Relaxed point defects in NbC (Fm-3m)

Each is one defect in a periodic cell, named by the atoms that it adds and removes. Nearby atoms may have rearranged, and its site needn't be the most stable one. Unless it was free, the lattice is the bulk crystal's, which may come from another functional.

La in place of one Nb atom (C27LaNb26), relaxed in r2SCAN:
54
Lattice="6.7226 0 -6.7226 -6.7226 -6.7226 0 0 6.7226 -6.7226" pbc="T T T"
Nb 0.001 -2.281 -11.159
Nb -2.279 0.001 -11.16
C 2.243 2.242 -11.204
Nb 4.478 2.253 -11.194
Nb 2.256 4.476 -11.193
C 4.487 4.485 -11.204
C 0.006 0.003 -11.045
Nb 0.001 -4.436 -9.005
C 0.006 -2.228 -8.951
Nb -4.432 0.001 -9.005
C -2.226 0.003 -8.951
C 2.234 0.003 -8.951
C 0.006 2.233 -8.951
C 4.487 2.242 -8.961
Nb 2.256 2.253 -8.97
C 2.243 4.485 -8.961
Nb 4.478 4.476 -8.97
Nb 0.003 0.002 -8.931
Nb -2.279 -4.436 -6.722
C 0.005 -4.322 -6.721
Nb -4.433 -2.281 -6.722
C -2.226 -2.228 -6.72
Nb 0.003 -2.207 -6.721
C 2.234 -2.228 -6.721
La -6.717 0.003 -6.721
C -4.32 0.003 -6.721
Nb -2.205 0.002 -6.721
C 0.005 0.003 -6.721
Nb 2.214 0.002 -6.721
C 4.329 0.003 -6.721
C -2.226 2.233 -6.721
Nb 0.003 2.212 -6.721
C 2.234 2.233 -6.721
Nb -4.432 2.287 -6.722
C 0.005 4.327 -6.721
Nb -2.278 4.442 -6.722
Nb -4.466 -4.47 -4.471
C -2.235 -4.481 -4.481
C -4.479 -2.237 -4.481
Nb -2.245 -2.247 -4.471
C 0.006 -2.228 -4.491
C -2.226 0.003 -4.491
Nb 0.003 0.002 -4.511
C 2.234 0.003 -4.491
C 0.006 2.233 -4.491
Nb 0.001 -4.435 -4.437
Nb -4.432 0.001 -4.436
C 0.005 0.003 -2.396
Nb 0.001 -2.281 -2.282
Nb -2.278 0.001 -2.282
C -4.479 -4.48 -2.238
Nb -2.245 -4.47 -2.248
Nb -4.466 -2.247 -2.248
C -2.235 -2.237 -2.238
